Relaxed structures: amorphous SiO2/HfO2 with an oxide layer of 75% Sc and 25% Ca

Each slab has the added oxide between SiO2 below and HfO2 above. Learned potentials melted, quenched and relaxed it. DFT then relaxed only its middle, for up to 12 steps.

A slab (Ca2Hf24O107Sc6Si24), relaxed in r2SCAN:
163
Lattice="10.5 0 0 0 10.5 0 0 0 29" pbc="T T F"
O 7.487 4.775 5.368
O 4.785 4.361 5.477
O 6.222 2.207 5.64
O 2.153 3.563 5.837
O 9.976 4.324 5.801
O 9.567 6.902 5.833
Si 6.265 3.812 5.926
O 0.274 1.742 6.127
Si 8.825 5.439 6.131
O 1.538 8.068 6.053
O 9.984 9.557 6.222
O 6.051 10.086 6.2
O 8.296 1.01 6.294
Si 0.625 3.317 6.371
Si 3.409 4.463 6.36
O 2.889 5.972 6.382
O 4.306 8.141 6.457
Si 6.728 1.001 6.624
Si 10.488 8.053 6.571
Si 9.77 0.587 6.715
Si 2.859 7.511 6.822
Si 5.507 8.925 7.203
O 6.395 3.799 7.547
O 8.242 5.737 7.617
O 6.797 7.999 7.641
O 0.604 3.731 7.926
O 3.838 4.085 7.894
O 0.049 7.833 8.223
O 9.853 0.628 8.322
O 6.477 1.127 8.252
Si 7.15 6.618 8.434
O 2.609 7.785 8.405
O 4.895 9.647 8.522
Si 5.287 4.387 8.556
O 5.663 5.964 8.622
O 8.564 2.948 8.766
Si 7.062 2.393 9.226
Si 10.132 3.263 9.175
Si 1.275 8.272 9.217
O 1.207 9.875 9.592
O 5.849 3.421 9.742
Si 0.022 0.478 9.767
O 0.381 2.049 10.016
O 7.633 6.827 9.955
Si 5.403 9.776 10.042
O 10.091 4.541 10.141
O 7.021 9.682 10.353
O 4.824 0.604 10.691
O 7.42 1.739 10.682
O 1.218 7.566 10.66
O 9.463 0.001 10.917
O 4.837 8.468 10.866
Si 7.881 0.271 11.209
Si 10.399 4.793 11.68
O 1.446 5.291 11.891
Sc 7.441 6.622 11.912
Si 1.641 6.885 12.052
O 4.526 3.143 12.244
O 9.486 6.048 12.189
Sc 5.232 1.365 12.392
O 6.629 4.93 12.42
Si 4.399 8.321 12.393
O 3.132 7.316 12.481
O 10.05 3.542 12.619
O 7.385 0.348 12.758
O 3.983 9.853 12.989
Si 5.569 3.999 13.159
O 5.489 7.622 13.345
O 0.785 7.36 13.367
O 8.317 7.575 13.521
Si 9.735 6.815 13.84
O 6.143 2.636 13.993
Si 10.076 3.745 14.262
O 4.708 4.842 14.28
O 1.502 9.774 14.413
Si 3.12 9.959 14.406
Sc 7.817 1.379 14.546
O 9.96 5.343 14.602
O 0.976 3.07 14.71
O 8.822 2.995 14.884
O 3.259 0.95 14.993
Hf 4.587 6.707 15.069
Sc 1.004 1.224 15.224
O 3.534 8.607 15.2
O 9.971 7.682 15.328
Ca 4.289 2.904 15.535
Ca 7.822 8.437 15.546
O 9.63 0.486 15.636
Hf 1.396 7.932 15.637
O 2.643 6.258 15.672
O 6.668 0.352 15.754
O 6.396 6.557 15.784
O 1.217 1.446 17.235
O 4.553 4.343 17.346
O 1.174 9.391 17.278
O 4.547 1.65 17.416
O 4.518 6.865 17.407
O 8.1 4.471 17.526
O 1.012 6.916 17.451
O 8.226 6.992 17.509
Hf 9.968 0.252 17.612
O 1.057 4.428 17.594
O 4.561 9.591 17.584
O 8.112 9.739 17.61
Hf 6.162 0.303 17.677
Hf 6.427 5.804 17.682
Hf 2.78 5.644 17.762
Sc 2.92 0.438 17.922
Hf 9.85 5.662 17.909
O 9.573 1.903 18.645
O 6.55 1.918 18.844
Sc 1.114 2.975 18.975
Hf 4.568 3.057 18.981
Hf 4.556 8.225 19.04
Hf 8.075 3.195 19.079
Hf 1.112 8.254 19.082
Hf 8.121 8.311 19.078
O 2.805 7.08 19.239
O 6.354 7.155 19.177
O 2.853 1.904 19.26
O 2.961 4.416 19.441
O 9.883 7.096 19.372
O 9.966 9.656 19.433
O 6.288 4.427 19.454
O 9.805 4.407 19.521
O 2.788 9.61 19.501
O 6.339 9.644 19.49
O 1.103 3.249 21.155
O 4.605 3.246 21.154
O 8.1 3.248 21.152
O 1.107 8.499 21.159
O 4.601 8.498 21.153
O 8.102 8.497 21.156
O 8.102 0.524 21.35
O 1.104 5.777 21.35
O 4.603 5.775 21.348
O 1.103 0.527 21.351
O 4.601 0.526 21.352
O 8.103 5.776 21.35
Hf 2.853 4.663 21.636
Hf 6.352 4.663 21.636
Hf 9.852 4.664 21.637
Hf 2.852 9.912 21.641
Hf 6.351 9.913 21.638
Hf 9.853 9.914 21.64
Hf 1.103 2 22.74
Hf 4.602 2 22.74
Hf 8.101 2.001 22.738
Hf 1.105 7.248 22.742
Hf 4.603 7.249 22.738
Hf 8.103 7.249 22.741
O 2.854 3.295 23.112
O 6.353 3.297 23.114
O 9.85 3.296 23.111
O 2.856 8.544 23.118
O 6.35 8.546 23.112
O 9.852 8.545 23.116
O 2.851 0.853 23.167
O 6.353 0.854 23.162
O 9.852 0.855 23.165
O 2.854 6.102 23.163
O 6.353 6.104 23.162
O 9.854 6.104 23.164

A slab (Ca2Hf24O107Sc6Si24), relaxed in r2SCAN:
163
Lattice="10.5 0 0 0 10.5 0 0 0 29" pbc="T T F"
O 8.751 1.072 5.41
O 0.899 1.515 5.527
O 9.747 3.645 5.618
O 7.981 8.925 5.688
O 6.188 0.344 5.888
O 3.649 1.097 5.942
O 9.071 6.394 5.894
Si 9.928 2.061 5.998
Si 7.746 10.481 6.127
O 7.373 4.471 6.266
Si 8.949 4.845 6.399
Si 2.13 1.106 6.525
Si 8.864 7.868 6.569
O 10.311 8.581 6.648
Si 5.07 1.144 6.74
O 5.533 2.681 6.906
O 1.906 10.106 7.102
Si 6.373 3.944 7.417
O 9.815 1.931 7.627
O 8.029 0.079 7.733
O 2.064 2.247 7.659
O 5.334 5.141 7.758
Si 0.784 9.171 7.785
O 9.45 4.824 7.956
O 8.181 7.773 8.054
O 4.922 0.519 8.24
O 1.421 7.861 8.471
Si 9.256 0.728 8.566
O 7.304 3.575 8.711
O 10.433 10.126 8.797
O 3.167 4.187 8.907
Si 4.35 5.271 9.026
Si 2.384 2.801 9.122
O 3.718 6.763 9.106
Si 8.496 4.585 9.233
Si 7.647 7.614 9.529
Si 2.082 6.964 9.629
O 6.102 7.796 9.584
Si 4.688 0.864 9.831
O 3.395 1.832 9.906
O 7.959 5.993 9.907
O 9.055 1.405 10
O 1.028 2.719 10.028
O 1.177 5.814 10.221
O 9.377 3.959 10.441
O 5.177 5.071 10.387
O 5.956 1.625 10.517
O 8.365 8.721 10.49
Si 10.069 2.492 10.648
O 4.404 10.025 10.633
Sc 4.592 8.146 10.69
O 2.449 7.947 10.93
O 10.449 8.028 11.674
Sc 6.584 5.333 11.777
Sc 0.001 5.558 11.967
Si 9.05 8.82 11.957
Si 6.316 2.008 12.057
O 10.058 2.125 12.218
O 6.984 3.459 12.199
O 5.222 7.229 12.331
Si 1.485 8.076 12.273
O 8.604 5.487 12.488
O 7.485 1.031 12.642
O 9.522 10.176 12.691
O 8.054 7.99 12.909
O 5.007 1.802 12.96
O 1.934 9.425 12.976
Si 9.015 1.175 13.124
O 1.409 6.718 13.108
O 0.173 4.421 13.628
O 2.71 2.742 13.769
O 6.067 5.36 13.805
Si 5.273 6.79 13.865
Si 4.006 1.867 14.219
Sc 8.526 4.431 14.184
O 9.121 2.059 14.53
Si 7.861 7.769 14.504
Si 2.064 10.097 14.479
O 3.528 0.331 14.565
O 0.934 0.732 14.646
Hf 0.911 2.75 14.594
O 3.929 6.597 14.723
O 6.24 7.766 14.774
O 8.551 6.372 15.039
Ca 0.95 6.206 15.236
O 8.49 9.047 15.213
O 4.8 2.506 15.507
O 1.986 8.844 15.5
Ca 5.232 4.765 15.847
O 9.945 4.166 16.062
O 7.462 4.13 16.221
O 1.854 3.141 16.263
Sc 3.49 7.8 16.317
O 10.161 7.354 16.825
Hf 8.874 2.525 17.06
Hf 8.861 9.015 17.138
Hf 8.772 5.619 17.153
O 9.622 0.422 17.299
O 2.223 6.582 17.338
O 4.777 6.451 17.367
Sc 5.225 2.212 17.471
O 3.577 1.131 17.724
O 7.141 1.716 17.707
O 7.6 7.124 17.68
O 4.261 8.994 17.688
O 7.101 9.556 17.884
Hf 2.283 2.679 18.075
O 4.109 3.836 18.05
O 0.18 2.43 18.374
Hf 5.84 7.899 18.419
O 8.705 3.967 18.51
Hf 0.841 7.591 18.545
Hf 3.553 5.668 18.936
O 10.039 5.982 18.942
O 1.781 9.438 18.864
O 9.789 8.937 19.011
Hf 0.134 0.325 19.179
O 1.836 4.291 19.238
Hf 3.661 10.28 19.245
Hf 6.98 0.382 19.355
Hf 10.402 4.166 19.637
O 5.297 1.42 19.655
O 1.957 1.308 19.767
O 5.162 6.598 19.811
O 5.483 9.382 19.808
O 8.851 1.159 19.857
O 2.091 6.795 19.869
O 0.127 0.088 21.43
O 3.628 0.083 21.428
O 7.132 0.082 21.429
O 0.135 5.339 21.435
O 3.627 5.331 21.433
O 7.128 5.333 21.43
O 0.13 2.616 21.621
O 3.63 2.609 21.625
O 7.131 2.609 21.624
O 0.132 7.864 21.624
O 3.63 7.858 21.627
O 7.131 7.859 21.625
Hf 1.878 1.498 21.911
Hf 5.379 1.496 21.912
Hf 8.882 1.496 21.914
Hf 1.88 6.746 21.919
Hf 5.38 6.745 21.916
Hf 8.882 6.747 21.915
Hf 0.131 4.082 23.016
Hf 3.629 4.08 23.016
Hf 7.131 4.08 23.014
Hf 0.131 9.334 23.014
Hf 3.631 9.332 23.013
Hf 7.132 9.332 23.014
O 1.878 0.126 23.383
O 5.38 0.124 23.385
O 8.878 0.125 23.389
O 1.878 2.932 23.44
O 5.38 2.932 23.439
O 8.882 2.933 23.442
O 1.88 5.375 23.395
O 5.378 5.373 23.388
O 8.877 5.374 23.386
O 1.88 8.186 23.443
O 5.381 8.183 23.439
O 8.882 8.183 23.442

A slab (Ca2Hf24O107Sc6Si24), relaxed in r2SCAN:
163
Lattice="10.5 0 0 0 10.5 0 0 0 30" pbc="T T F"
O 8.5 3.417 5.5
O 6.526 1.433 6.018
Si 7.221 2.867 6.42
O 3.839 0.305 6.588
O 5.876 3.805 6.632
Si 9.366 3.855 6.889
Si 5.399 0.698 6.985
O 9.153 5.465 7.042
O 0.466 3.497 7.109
O 6.089 9.77 7.252
O 1.533 9.385 7.439
Si 2.679 0.043 7.736
O 3.312 3.668 7.733
O 8.234 2.994 7.772
O 7.688 7.738 7.83
Si 4.943 3.433 7.943
O 1.906 1.447 7.968
Si 1.785 3.06 8.035
O 5.182 1.82 8.175
Si 8.811 6.591 8.163
O 10.291 7.312 8.355
Si 6.584 8.789 8.42
Si 1.046 8.331 8.618
O 5.242 8.067 9.042
O 5.672 4.279 9.123
O 2.461 7.602 9.061
O 3.459 9.999 9.082
O 8.081 5.749 9.36
O 1.367 3.552 9.531
O 7.314 9.8 9.469
Si 3.756 8.474 9.614
O 0.505 9.265 9.832
Si 6.733 5.109 10.084
O 3.609 2.491 10.304
O 5.998 1.222 10.633
Si 2.239 3.235 10.857
Si 6.903 10.431 10.937
O 6.276 6.381 10.958
O 7.093 3.982 11.241
O 3.779 8.201 11.179
Si 4.64 1.796 11.297
Si 0.126 8.919 11.371
O 9.18 8.246 11.496
O 2.817 4.603 11.559
O 8.102 0.357 11.944
O 1.477 2.385 11.924
O 3.909 0.552 12.038
O 6.01 9.455 11.973
O 1.325 8.081 12.091
Sc 7.597 7.223 12.153
O 0.113 10.287 12.286
O 5.067 2.808 12.49
Si 2.868 7.927 12.479
Si 6.389 3.727 12.665
O 0.714 5.316 12.86
Si 4.719 9.976 12.913
Si 2.313 5.129 12.992
O 8.608 5.754 12.987
Si 9.235 0.068 13.051
O 3.071 6.533 13.233
O 5.855 5.007 13.499
O 3.614 8.942 13.509
O 7.363 2.883 13.649
Si 9.909 5.353 13.801
O 9.478 1.388 13.983
Ca 1.21 2.319 13.953
O 6.678 7.486 13.991
O 8.964 9.433 14.209
O 5.23 0.117 14.313
O 9.8 3.783 14.37
O 2.616 4.283 14.356
Si 8.647 2.669 14.56
Si 6.277 6.064 14.638
O 10.185 6.173 15.158
O 2.51 1.554 15.637
O 7.417 5.409 15.642
O 5.055 6.385 15.665
Ca 6.186 8.846 15.68
Hf 4.566 1.38 15.812
Si 9.474 9.222 15.765
O 5.109 3.259 15.884
Sc 3.621 5.034 15.951
O 0.495 8.714 16.032
O 8.217 2.537 16.121
O 8.362 8.191 16.386
O 6.267 0.541 16.527
O 9.359 0.111 16.58
Sc 9.029 6.327 16.652
Sc 6.781 3.879 16.853
O 2.446 6.457 17.088
Hf 1.873 1.84 17.519
O 3.028 3.73 17.538
Hf 7.845 0.823 17.606
O 3.846 0.84 17.684
O 0.435 3.332 17.67
Hf 1.406 8.18 17.687
O 8.245 4.957 18.12
O 0.112 6.545 18.1
O 1.317 0.039 18.275
O 5.561 4.604 18.29
Sc 1.593 5.05 18.306
O 7.34 2.564 18.608
O 7.156 9.752 18.637
O 3.151 8.617 18.897
Hf 9.417 3.494 19.031
O 10.489 8.59 19.196
O 9.491 1.469 19.288
Hf 4.062 3.547 19.361
O 2.516 2.119 19.509
Hf 3.508 0.224 19.624
O 3.178 5.298 19.734
Hf 6.834 5.381 19.715
O 0.211 4.802 19.897
O 4.984 1.674 20.045
O 5.597 6.975 19.985
Hf 0.017 10.381 19.989
O 8.187 6.972 20.103
Hf 10.271 6.794 20.218
Hf 6.938 8.649 20.21
Hf 3.545 7.334 20.368
Sc 6.735 2.288 20.544
O 8.241 4.101 20.665
O 1.634 7.059 20.696
O 5.029 9.497 20.695
O 5.517 4.154 20.752
O 8.659 9.71 20.813
O 1.82 10.142 20.807
O 3.409 3.013 22.38
O 6.905 3.017 22.383
O 10.412 3.021 22.378
O 3.41 8.265 22.371
O 6.91 8.269 22.375
O 10.41 8.271 22.379
O 3.412 0.292 22.573
O 6.912 0.296 22.568
O 10.412 0.297 22.565
O 3.41 5.539 22.567
O 6.911 5.544 22.57
O 10.409 5.548 22.576
Hf 1.657 4.429 22.862
Hf 5.16 4.425 22.861
Hf 8.661 4.431 22.863
Hf 1.66 9.679 22.857
Hf 5.162 9.678 22.857
Hf 8.662 9.68 22.858
Hf 3.411 1.762 23.964
Hf 6.911 1.762 23.963
Hf 10.412 1.764 23.96
Hf 3.411 7.013 23.955
Hf 6.911 7.015 23.958
Hf 10.411 7.018 23.964
O 1.657 3.056 24.336
O 5.156 3.057 24.34
O 8.662 3.056 24.334
O 1.663 8.308 24.33
O 5.16 8.307 24.329
O 8.66 8.309 24.331
O 1.659 0.614 24.386
O 5.163 0.616 24.385
O 8.662 0.614 24.386
O 1.663 5.867 24.387
O 5.16 5.866 24.381
O 8.658 5.868 24.392

A slab (Ca2Hf24O107Sc6Si24), relaxed in r2SCAN:
163
Lattice="10.5 0 0 0 10.5 0 0 0 29" pbc="T T F"
O 1.021 2.878 5.518
O 8.848 3.365 5.498
O 9.662 0.844 5.648
O 8.934 8.699 5.645
O 3.728 3.622 5.683
O 1.872 5.429 5.705
O 8.555 5.945 5.727
O 5.6 1.878 5.986
Si 10.038 2.383 6.037
O 6.349 4.383 5.979
Si 2.183 3.877 6.113
Si 7.954 4.515 6.244
O 3.03 7.819 6.332
Si 5.149 3.364 6.431
Si 9.135 7.288 6.447
Si 8.817 10.15 6.38
O 4.617 9.996 6.5
O 7.244 10.468 6.497
O 0.26 7.228 6.624
Si 1.817 6.752 6.66
Si 5.798 0.552 6.876
Si 4.233 8.568 7.167
O 5.679 7.827 7.362
O 10.024 2.492 7.665
O 2.139 3.711 7.734
O 8.223 7.359 7.805
O 8.171 4.303 7.859
O 9.385 9.998 7.881
O 4.959 3.397 8.059
O 2.187 6.271 8.171
O 5.723 0.973 8.458
Si 6.803 7.678 8.531
Si 9.48 3.697 8.607
O 0.044 4.913 8.71
O 3.749 8.803 8.681
O 1.15 9.013 8.678
Si 1.66 4.864 8.766
Si 5.225 2.333 9.217
Si 10.202 9.527 9.162
O 6.415 6.271 9.31
O 7.01 8.932 9.536
Si 2.495 8.945 9.762
O 3.914 2.193 10.021
O 7.804 0.932 10.111
O 6.479 3.199 10.098
O 9.107 3.17 10.062
O 2.031 4.578 10.287
Si 6.096 5.13 10.437
O 9.435 9.433 10.501
O 2.397 10.315 10.539
O 4.522 4.924 10.553
Si 7.799 9.894 10.58
Si 7.866 2.424 10.788
O 2.14 7.722 10.791
Si 3.189 4.585 11.436
Sc 3.459 1.142 11.604
O 5.237 0.353 11.701
O 6.89 5.316 11.748
O 7.552 9.698 12.13
O 8.054 2.369 12.338
O 3.152 3.246 12.325
O 2.951 5.87 12.424
Si 2.045 7.223 12.382
O 5.46 8.346 12.644
Si 5.959 9.865 12.744
O 0.604 6.84 12.998
O 8.553 7.017 13.069
Sc 6.541 6.753 13.226
O 2.629 8.435 13.3
O 2.806 0.665 13.505
O 9.71 4.651 13.677
Si 9.764 6.252 13.829
Sc 8.982 2.935 14.006
Si 2.103 9.787 14.011
O 0.488 9.96 13.964
O 6.299 0.127 14.129
Ca 8.815 8.992 14.128
Ca 2.583 2.819 14.413
O 5.713 5.408 14.434
O 0.256 2.207 14.782
O 6.813 7.914 14.925
O 7.425 2.791 15.327
O 9.654 6.705 15.393
O 4.578 2.801 15.689
O 2.283 9.875 15.66
Hf 0.452 0.576 15.794
Sc 6.01 1.102 15.797
Hf 6.07 4.224 15.826
O 9.179 10.222 15.887
Si 6.104 8.338 16.256
O 5.147 9.657 16.301
O 2.16 1.374 17.201
O 5.26 7.316 17.22
O 7.505 4.761 17.253
O 7.364 8.522 17.328
O 7.352 1.045 17.429
O 2.414 4.676 17.436
Sc 9.083 6.373 17.404
O 10.071 4.585 17.507
Hf 3.376 10.042 17.506
O 4.718 1.214 17.647
O 10.043 1.254 17.602
O 4.94 4.616 17.592
O 2.641 8.083 17.627
O 10.067 8.283 17.677
Sc 8.759 3.009 17.824
Hf 3.569 2.953 17.885
Hf 8.784 9.961 17.905
Hf 3.533 6.319 17.974
Hf 0.873 4.681 19.037
Hf 6.155 1.122 19.107
Hf 0.91 1.27 19.112
Hf 6.36 4.781 19.106
Hf 0.984 8.15 19.069
Hf 6.241 8.142 19.134
O 2.028 10.044 19.05
O 7.289 2.957 19.195
O 7.414 6.499 19.16
O 2.095 2.928 19.293
O 4.769 9.753 19.315
O 2.106 6.365 19.377
O 10.132 6.394 19.441
O 7.341 9.908 19.436
O 4.769 2.91 19.544
O 10.034 2.949 19.53
O 4.826 6.421 19.563
O 10.065 10.014 19.556
O 0.694 1.173 21.18
O 5.946 1.176 21.2
O 0.694 4.668 21.184
O 5.944 4.675 21.199
O 0.694 8.174 21.182
O 5.947 8.17 21.198
O 3.418 1.172 21.387
O 8.665 1.169 21.384
O 3.42 4.668 21.389
O 8.665 4.671 21.377
O 3.421 8.174 21.389
O 8.666 8.169 21.374
Hf 4.536 2.92 21.685
Hf 9.783 2.921 21.662
Hf 4.537 6.422 21.682
Hf 9.785 6.42 21.662
Hf 4.535 9.923 21.681
Hf 9.783 9.92 21.661
Hf 1.942 1.17 22.77
Hf 7.201 1.168 22.781
Hf 1.946 4.667 22.772
Hf 7.202 4.67 22.778
Hf 1.946 8.171 22.769
Hf 7.203 8.167 22.777
O 0.651 2.919 23.137
O 0.652 6.421 23.136
O 0.65 9.926 23.135
O 3.094 2.917 23.206
O 5.907 2.924 23.158
O 8.35 2.921 23.195
O 3.092 6.42 23.199
O 5.906 6.421 23.158
O 8.35 6.42 23.193
O 3.091 9.92 23.202
O 5.906 9.923 23.153
O 8.349 9.914 23.195

A slab (Ca2Hf24O107Sc6Si24), relaxed in r2SCAN:
163
Lattice="10.5 0 0 0 10.5 0 0 0 29" pbc="T T F"
O 0.058 4.29 5.385
O 0.013 8.662 5.377
O 9.067 2.102 5.493
O 8.322 10.027 5.455
O 1.52 6.485 5.627
O 2.605 4.09 5.75
O 8.272 7.332 5.65
O 2.578 8.879 5.716
O 6.614 1.457 5.774
O 8.034 4.657 5.847
Si 9.034 8.709 6.026
Si 8.101 0.973 6.129
Si 9.26 3.594 6.053
Si 1.323 4.971 6.124
Si 1.286 8.006 6.105
O 4.821 10.1 6.14
O 4.25 2.17 6.234
O 4.728 7.453 6.271
Si 5.319 1.043 6.63
O 4.949 4.838 6.572
Si 3.943 8.838 6.566
Si 3.852 3.66 6.662
Si 8.076 6.075 6.654
Si 5.199 6.271 7.276
O 6.773 6.34 7.538
O 9.481 3.463 7.671
O 9.29 6.03 7.735
O 1.049 8.034 7.717
O 9.126 8.83 7.651
O 8.233 0.871 7.752
O 1.112 4.947 7.752
O 3.565 8.89 8.145
O 5.707 0.946 8.22
O 3.523 3.583 8.222
Si 10.117 4.784 8.375
O 4.507 6.543 8.724
Si 10.39 8.672 8.653
Si 7.152 0.854 8.971
O 1.491 1.993 8.999
O 0.193 10.178 9.159
Si 3.84 7.892 9.413
Si 2.845 2.786 9.468
Si 0.503 1.074 9.86
O 7.231 2.199 9.881
O 10.122 4.984 9.945
O 10.046 7.717 9.907
O 7.594 10.104 9.93
O 9.824 2.128 10.16
O 2.451 7.737 10.233
O 3.628 1.548 10.265
O 4.918 8.531 10.475
O 2.603 3.82 10.716
Si 10.013 6.373 10.808
Si 8.435 2.357 10.943
O 1.279 0.706 11.252
Si 2.872 0.905 11.563
O 8.604 6.261 11.583
Si 7.656 10.186 11.579
O 8.241 3.666 11.806
O 0.797 6.369 11.794
Si 1.963 7.554 11.825
O 8.501 1.042 11.914
Si 4.989 9.291 11.908
O 6.093 10.483 11.924
O 3.614 10.127 12.165
Si 2.281 3.621 12.307
O 0.712 3.663 12.639
Si 8.08 5.089 12.58
O 3.296 6.988 12.551
O 8.155 9.034 12.555
O 2.737 2.041 12.745
O 1.431 8.747 12.702
O 6.592 5.356 13.116
O 5.352 8.367 13.191
O 3.073 4.503 13.389
Sc 4.63 5.901 13.493
Ca 10.371 1.655 13.564
O 9.143 5.08 13.845
Sc 7.081 8.576 14.166
Sc 0.717 4.937 14.302
O 8.449 1.787 14.409
O 4.907 1.938 14.43
Ca 2.852 8.423 14.44
Sc 3.041 1.912 14.982
Hf 6.706 1.733 15.136
O 1.35 6.714 15.097
O 1.242 3.124 15.194
O 4.542 6.692 15.273
O 6.769 10.152 15.435
O 2.195 0.036 15.461
O 7.278 7.055 15.475
Sc 8.237 5.271 15.641
O 7.106 3.597 15.916
O 10.104 5.173 16.426
Hf 5.683 6.845 16.887
O 3.142 2.357 16.952
Hf 0.907 6.743 16.989
O 10.294 8.647 16.951
O 4.886 8.791 17.005
Sc 1.124 3.339 17.202
Hf 1.289 10.064 17.178
O 0.379 1.344 17.317
O 5.879 1.628 17.267
O 4.883 4.919 17.304
O 2.094 5.158 17.448
Hf 6.447 10.017 17.432
O 2.293 8.242 17.575
O 7.463 5.465 17.659
Hf 6.312 3.684 17.76
O 8.351 0.037 17.908
O 7.228 8.228 18.047
Hf 3.979 1.617 18.519
O 9.806 3.334 18.471
O 2.608 0.147 18.693
O 4.617 6.866 18.745
Hf 9.104 8.624 18.677
Hf 9.554 1.318 18.832
O 9.968 6.79 18.771
Hf 3.831 8.671 18.837
Hf 3.489 5.047 18.93
Hf 8.935 5.061 19.032
O 5.238 10.379 19.127
O 4.875 3.234 19.273
O 2.232 3.27 19.349
O 0.067 9.982 19.285
O 7.374 3.643 19.532
O 2.221 6.32 19.807
O 8.103 0.983 20.388
O 0.132 1.551 20.606
O 10.319 4.758 20.697
O 3.01 9.074 20.653
O 8.09 5.832 20.779
O 8.262 8.663 20.834
O 4.673 5.046 20.895
O 5.578 8.42 20.976
Hf 1.181 3.215 21.14
Hf 6.165 3.528 21.161
Hf 6.607 10.266 21.243
Hf 1.466 10.37 21.176
O 5.47 1.606 21.316
Hf 1.073 6.477 21.398
O 0.615 8.446 21.512
O 2.494 1.766 21.667
Hf 6.744 6.949 21.923
Hf 9.164 1.451 22.086
O 2.109 4.672 22.146
O 7.798 2.946 22.208
Hf 8.953 4.759 22.303
Hf 3.953 8.586 22.379
Hf 9.337 8.73 22.545
O 6.675 5.022 22.61
O 2.656 6.999 22.605
O 10.485 0.002 22.697
Hf 4.08 1.356 22.749
O 10.261 3.139 22.729
Hf 3.963 5.259 22.71
O 10.036 6.419 22.789
O 7.987 10.408 22.752
O 2.758 10.148 22.909
O 5.271 10.167 22.869
O 5.041 6.972 23.142
O 4.41 3.307 23.224
O 7.803 7.707 23.316

A slab (Ca2Hf24O107Sc6Si24), relaxed in r2SCAN:
163
Lattice="10.5 0 0 0 10.5 0 0 0 28" pbc="T T F"
O 4.976 3.59 5.026
O 7.311 4.863 5.077
O 5.118 6.359 5.086
O 6.064 8.851 5.138
O 5.819 0.955 5.227
O 8.697 2.614 5.332
O 8.28 0.032 5.358
O 0.345 1.408 5.404
O 3.318 1.573 5.504
Si 5.746 4.946 5.542
O 3.46 8.271 5.741
Si 4.845 2.131 5.778
O 9.864 5.05 5.835
Si 5.002 7.804 5.816
Si 6.719 10.214 5.763
Si 9.296 1.217 5.908
Si 8.514 4.124 5.889
Si 1.825 1.175 6.082
O 1.703 10.051 6.087
O 1.164 7.209 6.293
Si 2.095 8.552 6.568
Si 0.31 5.913 6.867
O 5.679 4.941 7.175
O 5.481 2.404 7.288
O 1.847 2.175 7.37
O 7.958 3.794 7.386
O 5.318 7.782 7.415
O 6.62 9.999 7.4
O 9.252 0.925 7.537
O 1.253 4.799 7.599
Si 6.4 3.652 7.859
O 9.771 6.56 7.892
O 2.117 8.838 8.166
Si 1.799 3.466 8.348
Si 5.643 9.071 8.349
O 8.858 8.914 8.566
O 4.357 10.012 8.667
Si 9.016 0.03 8.876
O 3.204 4.03 9.006
Si 9.255 7.442 9.112
Si 2.878 9.729 9.292
O 6.326 3.636 9.425
O 0.056 0.129 9.503
O 0.884 2.841 9.597
O 7.945 6.661 9.674
O 2.474 0.723 9.786
O 5.102 6.092 9.78
O 6.148 8.501 9.751
O 8.021 0.65 9.908
Si 0.983 1.292 10.066
Si 3.818 5.127 10.071
Si 6.432 6.964 10.246
O 0.062 7.484 10.156
O 2.515 6.177 10.276
Si 1.571 7.375 10.74
O 2.376 8.852 10.655
Ca 7.409 2.51 10.829
O 4.076 4.339 11.463
O 0.693 1.166 11.714
O 6.555 6.961 11.83
O 1.373 7.403 12.385
O 6.545 3.975 12.628
O 6.651 1.322 12.688
O 4.988 9.572 12.706
Sc 1.082 9.794 12.704
O 9.144 2.681 12.803
Si 4.99 4.347 12.814
Si 10.495 1.906 13.075
Si 6.228 10.488 13.363
Sc 5.816 7.484 13.499
O 10.115 8.672 13.485
O 4.741 5.755 13.581
O 1.214 2.715 13.694
O 9.788 5.974 13.721
Si 0.308 7.178 13.667
O 7.339 9.375 13.726
O 4.391 3.163 13.805
O 10.297 0.523 13.943
Sc 7.481 2.764 13.938
O 2.617 10.412 13.863
Si 4.045 9.707 14.101
O 5.199 0.277 14.738
O 4.125 8.24 14.678
Hf 2.828 2.564 14.774
O 1.349 7.278 14.926
Hf 8.924 9.693 14.985
O 6.802 7.156 15.196
O 7.733 1.057 15.321
Sc 8.509 6.008 15.289
Ca 3.34 6.198 15.26
O 7.464 4.122 15.439
O 2.384 4.191 15.658
O 9.398 7.827 15.773
O 2.866 1.573 16.554
O 7.617 9.363 16.709
Hf 6.39 0.59 16.785
Hf 0.718 7.693 16.839
O 10.245 9.853 16.784
O 5.445 2.439 16.904
O 10.124 5.717 16.865
O 5.002 5.855 16.919
O 5.134 9.441 16.995
O 0.196 2.402 17.12
Hf 6.355 4.288 17.128
O 7.531 5.997 17.235
Hf 6.319 7.674 17.159
Sc 1.164 4.364 17.265
O 2.165 9.168 17.412
Hf 1.269 0.621 17.464
O 2.146 6.343 17.463
O 7.907 0.882 18.218
Hf 3.927 2.355 18.44
O 7.908 3.897 18.383
Hf 8.889 9.482 18.422
Hf 9.247 2.43 18.537
O 2.669 3.9 18.48
Hf 9.006 5.907 18.548
Hf 3.852 9.518 18.525
Sc 3.753 5.712 18.552
O 7.696 7.863 18.743
O 10.278 7.713 18.775
O 5.175 0.644 18.898
O 2.621 0.752 18.93
O 4.824 7.677 18.881
O 10.362 0.603 19.025
O 5.174 4.101 18.953
O 10.353 4.249 19.024
O 3.952 2.419 20.624
O 9.203 2.415 20.623
O 3.955 5.912 20.619
O 9.202 5.917 20.619
O 3.952 9.428 20.616
O 9.201 9.427 20.615
O 1.228 2.417 20.822
O 6.478 2.414 20.813
O 1.225 5.914 20.816
O 6.476 5.91 20.819
O 1.225 9.418 20.812
O 6.474 9.413 20.816
Hf 0.109 0.667 21.107
Hf 5.359 0.664 21.105
Hf 0.111 4.163 21.11
Hf 5.359 4.16 21.11
Hf 0.112 7.667 21.103
Hf 5.365 7.662 21.106
Hf 2.696 2.415 22.21
Hf 7.943 2.411 22.205
Hf 2.697 5.914 22.201
Hf 7.947 5.911 22.204
Hf 2.696 9.419 22.2
Hf 7.947 9.416 22.201
O 1.543 0.664 22.634
O 3.985 0.667 22.578
O 6.792 0.664 22.63
O 9.234 0.663 22.58
O 1.547 4.168 22.636
O 3.987 4.166 22.582
O 6.795 4.159 22.635
O 9.235 4.166 22.578
O 1.55 7.667 22.624
O 3.989 7.668 22.571
O 6.8 7.662 22.631
O 9.239 7.668 22.572
